Relaxed structures: Fm-3m NaBr(100) on C2/m Al2O3(100)

2 cells of NaBr(100) on 2 of Al2O3(100), with [010] along [001]; the film is strained by −1.4% and −4.8% in the plane and +1.4% along its normal. The learned potential PET-MAD placed the film on the substrate, for up to three pairs of terminations. DFT then relaxed up to 6 Å on each side of the interface, with the rest of the substrate held and the rest of the film rigid, and the same atoms of each slab alone.

The interface (32 Al, 14 Br, 14 Na and 48 O atoms), relaxed in r2SCAN+rVV10:
108
Lattice="0 5.6097 0 -5.8057 0 0 0 0 56" pbc="T T F"
O -4.354 1.139 7.029
O -1.451 1.139 7.029
O -4.355 4.311 7.053
O -1.452 4.311 7.053
Al -2.902 5.534 7.287
Al 0 5.534 7.287
Al -4.354 2.719 7.867
Al -1.451 2.719 7.867
O -5.805 2.703 8.882
O -2.902 2.703 8.882
O -5.805 5.559 9.106
O -2.902 5.559 9.106
Al -4.354 5.522 10.073
Al -1.451 5.522 10.073
Al -5.805 2.798 10.764
Al -2.902 2.798 10.764
O -4.354 3.965 10.856
O -1.451 3.965 10.856
O -4.353 1.454 10.962
O -1.451 1.454 10.962
O -2.903 2.636 12.71
O 0 2.636 12.71
O -2.903 0.106 12.838
O 0 0.106 12.838
Al -4.354 1.284 12.88
Al -1.451 1.284 12.88
Al -2.903 4.162 13.648
Al 0 4.162 13.648
O -4.354 4.113 14.63
O -1.451 4.113 14.63
O -4.354 1.406 14.738
O -1.451 1.406 14.738
Al -2.903 1.357 15.72
Al 0 1.357 15.72
Al -4.354 4.235 16.488
Al -1.451 4.235 16.488
O -2.903 5.413 16.53
O 0 5.413 16.53
O -2.903 2.883 16.658
O 0 2.883 16.658
O -4.354 4.061 18.412
O -1.451 4.061 18.412
O -4.354 1.531 18.54
O -1.451 1.531 18.54
Al -2.903 2.709 18.582
Al 0 2.709 18.582
Al -4.354 5.587 19.35
Al -1.451 5.587 19.35
O -2.903 5.538 20.331
O 0 5.538 20.331
O -2.903 2.831 20.44
O 0 2.831 20.44
Al -4.354 2.782 21.422
Al -1.451 2.782 21.422
Al -2.903 0.05 22.19
Al 0 0.05 22.19
O -4.354 1.228 22.232
O -1.451 1.228 22.232
O -4.354 4.308 22.36
O -1.451 4.308 22.36
O -2.899 5.484 24.115
O -0.002 5.484 24.115
O -2.898 2.972 24.227
O -0.002 2.972 24.227
Al -4.353 4.138 24.299
Al -1.45 4.142 24.303
Al -2.89 1.415 25.009
Al -0.009 1.415 25.009
O -4.352 1.378 25.959
O -1.449 1.38 25.997
O -4.352 4.237 26.176
O -1.449 4.237 26.187
Al -5.798 4.219 27.187
Al -2.906 4.218 27.187
Al -4.352 1.403 27.757
Al -1.449 1.404 27.847
O -5.795 0.179 28.037
O -2.908 0.179 28.037
O -5.795 2.636 28.011
O -2.909 2.636 28.011
Br -1.447 1.414 30.919
Na -1.445 4.219 30.862
Br -4.349 4.207 31.041
Na -4.349 1.401 31.228
Na -1.449 1.407 33.988
Na -4.35 4.209 33.977
Br -1.448 4.212 33.957
Br -4.351 1.404 34.069
Na -4.352 1.405 36.99
Br -1.449 1.405 36.99
Br -4.352 4.21 36.99
Na -1.449 4.21 36.99
Br -4.352 1.405 39.975
Na -1.449 1.405 39.975
Na -4.352 4.21 39.975
Br -1.449 4.21 39.975
Na -4.352 1.405 42.96
Br -1.449 1.405 42.96
Br -4.352 4.21 42.96
Na -1.449 4.21 42.96
Br -4.347 1.407 45.925
Br -1.444 4.212 45.925
Na -1.439 1.409 45.965
Na -4.341 4.214 45.965
Na -4.346 1.407 48.852
Na -1.443 4.212 48.852
Br -1.443 1.406 49.005
Br -4.346 4.211 49.005

The strained slab of Fm-3m NaBr(100) alone (14 Br and 14 Na atoms), relaxed in r2SCAN+rVV10:
28
Lattice="0 5.6097 0 -5.8057 0 0 0 0 32" pbc="T T F"
Br -1.443 1.404 6.974
Br -4.344 4.21 6.973
Na -4.352 1.408 7.122
Na -1.442 4.211 7.139
Br -4.356 1.405 10.039
Na -1.459 1.407 9.996
Na -4.346 4.212 9.992
Br -1.443 4.208 10.054
Na -4.355 1.401 13.012
Br -1.452 1.401 13.012
Br -4.355 4.205 13.012
Na -1.452 4.205 13.012
Br -4.355 1.401 15.997
Na -1.452 1.401 15.997
Na -4.355 4.205 15.997
Br -1.452 4.205 15.997
Na -4.355 1.401 18.982
Br -1.452 1.401 18.982
Br -4.355 4.205 18.982
Na -1.452 4.205 18.982
Br -4.35 1.403 21.947
Br -1.447 4.208 21.947
Na -1.442 1.405 21.987
Na -4.345 4.21 21.987
Na -4.349 1.403 24.874
Na -1.446 4.207 24.874
Br -1.446 1.402 25.027
Br -4.349 4.206 25.027
